Relaxed structures: amorphous Fe37Co33B30

A learned potential made each cell by melting and quenching, and DFT then relaxed it at 0 K.

A cell of the glass, with its volume free (B30Co32Fe36), relaxed in r2SCAN:
98
Lattice="9.7399 0 0 0 9.7399 0 0 0 9.7399" pbc="T T T"
B 6.723 1.456 0.23
Co 8.706 1.308 0.349
B 0.356 8.736 0.275
Co 8.062 8.732 0.294
Fe 1.878 5.997 0.605
B 8.423 4.728 0.8
Fe 3.014 2.997 0.88
Fe 0.346 3.176 0.851
Co 1.234 0.741 0.978
Fe 9.269 6.924 1.062
B 6.582 4.731 1.167
B 2.873 9.587 1.23
Fe 5.429 2.85 1.271
Fe 3.984 7.941 1.313
Co 4.179 5.334 1.453
Fe 6.119 6.82 1.519
B 0.225 5.065 1.657
Co 1.547 8.15 1.833
B 9.352 9.329 1.808
Fe 4.653 0.668 1.861
Co 7.665 3.071 2.076
Fe 7.099 0.674 2.224
B 1.585 2.262 2.32
B 2.785 6.55 2.512
B 5.712 8.716 2.485
Fe 8.114 5.58 2.57
B 4.211 3.745 2.658
Co 7.735 8.16 2.719
Fe 2.175 4.367 2.783
Co 9.596 1.312 2.961
Co 5.882 4.794 3.148
Co 9.614 3.758 3.217
Fe 2.146 0.249 3.285
Fe 0.788 6.231 3.28
Co 3.383 2.158 3.493
B 6.729 6.575 3.622
Fe 4.599 7.125 3.574
Fe 5.849 2.452 3.716
B 2.148 7.733 3.737
Fe 0.013 8.501 3.776
B 7.997 2.281 3.879
B 1.28 2.553 3.988
Fe 5.005 0.203 4.277
Co 8.028 0.372 4.507
Co 3.98 4.238 4.591
Fe 7.764 4.288 4.73
Co 8.486 6.62 4.709
Fe 6.568 8.217 4.843
Fe 2.969 6.222 5.084
Co 0.85 4.748 5.192
Co 2.95 8.752 5.172
B 3.287 0.915 5.264
B 5.819 3.9 5.325
Co 9.388 2.472 5.353
Co 0.759 0.218 5.473
Fe 5.9 5.976 5.455
B 4.657 7.823 5.601
Co 2.129 2.457 5.681
Fe 0.914 7.238 5.759
Co 6.886 2.023 5.916
Fe 4.512 2.442 6.042
B 2.682 4.285 6.205
B 6.933 9.738 6.175
Fe 8.639 8.484 6.33
B 8.658 0.85 6.474
B 8.782 4.227 6.593
Fe 4.925 0.126 6.761
B 0.722 1.642 6.939
B 0.106 5.65 6.937
Co 4.282 5.203 6.985
Co 7.959 6.183 7.025
Co 6.749 4.067 7.138
Co 3.35 7.68 7.15
B 1.492 8.558 7.135
Co 2.549 0.503 7.22
Fe 0.919 3.687 7.295
Fe 5.982 7.869 7.379
B 6.018 5.845 7.73
Fe 2.075 5.798 7.781
Fe 8.65 2.452 7.868
Fe 3.302 3.165 7.985
Co 7.333 0.344 8.096
Fe 0.076 0.053 8.202
B 7.891 8.009 8.202
Fe 5.565 2.067 8.319
Fe 0.069 7.317 8.354
B 4.16 8.739 8.569
Co 1.434 1.99 8.828
Co 9.596 4.991 8.97
Co 4.49 6.712 9.039
Fe 5.307 4.416 9.127
B 1.731 4.082 9.183
Co 2.193 8.545 9.192
B 3.338 4.877 9.344
Fe 7.288 6.195 9.327
Co 3.688 0.87 9.364
Co 7.429 3.408 9.48
Fe 5.798 9.105 9.733

A cell of the glass, with its volume free (B29Co33Fe37), relaxed in r2SCAN:
99
Lattice="9.7958 0 0 0 9.7958 0 0 0 9.7958" pbc="T T T"
B 2.343 1.83 0.314
Fe 9.271 3.972 0.441
B 7.276 4.687 0.494
Co 3.486 3.859 0.65
Co 1.29 5.499 0.676
Co 5.961 6.264 0.699
Fe 3.529 6.326 0.807
Co 8.873 9.039 0.968
Co 6.389 0.545 1.194
Fe 8.616 6.445 1.286
Fe 4.611 8.494 1.42
Fe 8.809 1.676 1.647
Fe 5.581 3.068 1.719
Fe 1.483 3.162 1.741
B 7.615 3.365 1.729
Co 1.422 7.781 1.658
Fe 1.182 0.521 1.82
Co 3.724 1.458 1.754
B 4.763 5.004 1.845
Fe 6.975 7.895 2.332
Fe 6.942 5.09 2.724
B 3.18 7.384 2.679
B 7.873 9.786 2.717
B 3.3 3.155 2.839
Fe 2.57 5.309 2.791
Co 4.98 6.615 3.03
B 0.496 2.266 3.147
Co 0.231 5.733 3.096
Fe 3.153 9.374 3.132
Co 9.366 8.339 3.164
Fe 7.042 1.793 3.447
Fe 8.743 3.465 3.421
B 8.185 6.63 3.407
Fe 5.65 9.503 3.445
Co 4.688 4.322 3.738
Co 2.203 1.666 3.816
B 1.17 9.461 3.835
Co 9.369 0.83 3.934
Co 4.743 1.955 3.871
Fe 1.645 7.444 4.175
Co 1.162 3.875 4.342
B 3.121 3.409 4.745
B 9.255 7.104 4.706
Fe 6.584 6.995 4.812
Fe 3.971 7.785 4.794
Fe 7.637 9.136 4.798
B 4.292 0.143 4.976
Fe 6.535 3.615 5.008
Fe 8.43 5.165 4.972
Co 3.054 5.543 5.176
B 5.171 5.585 5.16
B 5.594 8.789 5.471
Fe 2.35 9.553 5.548
Fe 8.34 1.982 5.737
Co 6.037 0.98 5.837
Fe 0.053 8.891 5.815
Fe 1.022 1.822 5.921
Co 3.564 1.828 5.896
Fe 0.816 5.932 5.886
B 9.781 3.835 5.992
Co 4.535 4.065 6.436
Fe 8.528 7.022 6.621
B 7.879 0.15 6.743
Co 2.043 3.82 6.698
Co 6.65 5.358 6.849
Co 4.688 6.707 6.769
Co 2.42 7.427 6.779
B 8.668 4.86 7.037
B 9.599 0.854 7.22
Fe 6.587 8.238 7.153
Fe 4.223 9.55 7.242
Co 6.695 2.899 7.326
B 4.87 2.101 7.353
B 0.465 7.615 7.645
Co 1.432 9.488 7.749
Co 9.344 3.079 7.799
Co 2.684 1.636 8.025
B 8.198 1.405 8.058
B 3.658 3.442 8.173
Co 0.477 5.59 8.23
Co 6.378 0.595 8.295
Co 3.111 5.425 8.265
Co 8.827 9.004 8.299
B 5.988 6.639 8.416
B 7.741 4.26 8.489
Fe 7.943 6.257 8.825
Fe 5.432 4.528 8.901
Fe 4.322 7.719 8.863
Fe 1.583 3.526 9.023
Co 1.943 7.429 9.096
Fe 0.326 1.291 9.407
Fe 4.629 1.873 9.405
B 4.964 9.6 9.496
Fe 7.278 2.582 9.638
B 9.728 7.443 9.565
B 7.97 0.611 9.667
Fe 6.779 8.317 9.653
B 0.839 9.024 9.758
Co 2.874 9.652 9.763

A cell of the glass, with its volume free (B30Co32Fe36), relaxed in r2SCAN:
98
Lattice="9.7595 0 0 0 9.7595 0 0 0 9.7595" pbc="T T T"
Fe 7.612 3.037 0.004
Co 5.154 1.828 0.253
Fe 7.739 7.025 0.311
B 5.991 9.535 0.334
B 7.138 5.111 0.473
Co 5.515 4.113 0.714
Fe 3.19 4.253 0.74
Co 0.957 2.899 0.838
Fe 9.228 4.949 0.809
Co 5.095 7.779 0.778
B 4.448 5.897 0.877
Fe 2.937 1.614 1.037
Co 7.569 0.6 1.132
Fe 0.788 7.357 1.072
Fe 2.887 9.006 1.519
Fe 0.427 0.5 1.601
B 6.513 2.484 1.618
B 8.809 8.557 1.589
B 6.098 6.114 1.662
Fe 2.92 6.706 1.96
Co 8.708 2.458 2.07
Fe 4.955 0.25 2.168
Co 1.324 4.918 2.235
Fe 6.85 8.202 2.269
B 2.474 3.195 2.45
Fe 7.272 4.39 2.448
Fe 4.552 2.736 2.522
Co 4.573 5.119 2.783
Co 8.982 6.76 2.927
B 9.251 4.414 3.074
Co 1.265 8.75 3.205
Co 2.472 1.254 3.312
Fe 6.704 1.559 3.34
B 1.28 6.699 3.256
Fe 4.706 7.606 3.342
Co 8.559 9.51 3.354
Co 0.848 2.949 3.62
B 3.314 9.214 3.672
B 2.828 5.616 3.808
Co 6.635 6.176 3.881
Fe 5.811 3.723 4.285
B 7.752 7.776 4.288
Fe 8.292 2.922 4.451
Co 3.168 3.684 4.478
B 8.297 5.131 4.486
Fe 6.219 9.326 4.468
Fe 4.441 1.282 4.565
Fe 0.799 5.244 4.641
Fe 2.658 7.424 4.716
Fe 0.354 0.747 4.811
B 7.757 0.973 5
Fe 0.231 7.667 5.053
B 4.308 8.721 5.088
B 2.02 2.143 5.231
Co 4.57 5.695 5.159
B 0.328 2.724 5.629
B 2.668 5.562 5.653
Co 8.315 8.999 5.722
Co 2.523 9.697 5.674
Fe 6.248 7.498 5.933
B 4.751 3.858 6.047
B 9.302 5.993 6.05
Co 6.239 2.169 6.09
Fe 6.608 4.957 6.237
Co 8.871 4.134 6.333
Co 3.63 2.329 6.537
B 6.884 0.185 6.559
Co 4.901 0.024 6.729
Co 8.616 1.603 6.7
Fe 1.598 4.075 6.719
Fe 3.929 7.418 6.84
Fe 1.515 6.701 7.011
Co 1.273 1.632 7.118
Co 0.488 9.159 7.138
Co 8.61 7.247 7.416
B 3.011 0.665 7.613
B 7.556 3.121 7.576
Fe 3.665 5.008 7.577
B 6.813 6.539 7.63
B 9.717 5.372 7.72
B 2.474 8.682 7.735
B 8.253 9.47 7.691
B 4.591 1.568 8.086
Co 5.496 3.46 8.071
Fe 6.399 8.423 8.321
Fe 6.691 1.086 8.408
Co 9.71 3.394 8.44
Co 7.811 5.042 8.39
Fe 2.617 2.786 8.68
B 1.178 7.957 8.721
Co 5.448 5.977 8.864
B 9.696 6.615 9.004
Fe 9.22 1.256 9.07
Fe 4.153 9.466 9.101
Co 1.488 5.159 9.181
Fe 3.105 7.076 9.246
Fe 1.694 0.203 9.275
Co 9.166 8.714 9.36

A cell of the glass, with its volume free (B30Co34Fe38), relaxed in r2SCAN:
102
Lattice="9.9127 0 0 0 9.9127 0 0 0 9.9127" pbc="T T T"
Fe 6.629 1.505 0.021
Co 3.895 4.107 0.129
B 8.372 0.472 0.181
Fe 7.573 6.347 0.19
Co 2.692 9.297 0.304
Fe 9.298 8.288 0.447
B 3.8 7.709 0.545
Co 4.255 1.506 0.61
Co 1.596 7.134 0.822
Co 0.548 2.607 1.031
B 2.617 2.863 1.157
B 9.381 4.336 1.209
B 5.742 5.421 1.163
Co 1.612 4.806 1.378
Fe 5.707 3.293 1.509
Co 3.632 6.031 1.578
Co 7.18 9.448 1.616
Fe 9.685 0.426 1.799
Co 9.496 6.242 1.762
Co 5.63 7.362 1.803
B 5.883 1.222 1.876
B 1.053 8.738 1.916
Fe 7.928 2.102 2.012
Fe 2.203 0.839 2.069
Co 7.548 4.631 2.124
B 7.705 7.285 2.095
B 3.536 4.044 2.164
Fe 4.666 9.531 2.18
Fe 2.953 8.107 2.567
Fe 4.2 2.075 3.028
Co 9.113 8.417 3.035
Co 2.037 3.054 3.122
Co 0.028 4.292 3.227
Co 5.061 5.005 3.184
B 6.616 6.245 3.16
B 8.105 0.293 3.258
Co 1.192 6.781 3.449
Fe 0.074 1.715 3.737
B 8.289 3.34 3.672
Co 6.099 0.699 3.839
Fe 8.541 6.174 3.86
Fe 6.782 8.273 3.903
Co 1.232 9.487 3.893
Fe 2.761 5.044 4.129
B 2.326 1.416 4.237
Fe 6.249 3.291 4.221
Fe 4.547 7.149 4.243
B 7.834 1.763 4.268
Fe 3.73 9.858 4.392
B 2.506 8.049 4.602
B 4.672 4.923 5.238
Co 6.48 5.889 5.151
Co 8.137 9.821 5.24
Fe 3.924 2.793 5.281
Fe 9.815 7.868 5.251
Fe 0.593 5.218 5.417
Fe 1.452 2.917 5.456
Co 8.167 4.184 5.5
B 0.205 0.306 5.652
B 8.473 6.1 5.835
Co 9.084 2.105 5.912
B 3.714 8.344 5.877
Co 5.567 9.195 5.902
Fe 6.589 1.734 6.128
Fe 2.369 6.75 6.24
Fe 1.768 9.088 6.309
Fe 3.445 0.854 6.73
Co 5.804 4.095 6.746
Fe 7.405 7.641 6.747
Co 3.185 4.594 6.792
Fe 4.945 6.64 6.808
B 7.274 9.71 7.091
B 2.51 2.717 7.231
Co 9.804 6.625 7.18
Co 0.935 1.369 7.303
B 7.759 3.305 7.278
Co 9.325 9.149 7.376
Fe 9.79 3.861 7.47
B 1.407 5.43 7.577
Fe 7.722 5.447 7.734
B 5.798 8.392 7.895
Co 3.764 8.48 7.903
Co 5.615 0.594 7.997
Fe 8.343 1.365 8.12
B 6.508 2.52 8.136
Fe 4.398 2.714 8.147
B 4.589 4.962 8.203
B 2.126 9.836 8.264
Fe 1.246 7.935 8.54
B 8.68 7.387 8.577
B 3.824 0.414 8.856
Co 1.725 3.938 8.921
Fe 2.932 6.127 8.919
B 0.228 2.359 8.955
Co 7.41 8.918 8.99
Fe 2.333 1.775 9.258
Fe 6.222 4.285 9.312
Fe 5.335 6.668 9.29
Fe 0.039 5.681 9.391
Co 0.391 0.375 9.457
Fe 8.42 3.433 9.572
Co 5.189 9.079 9.885
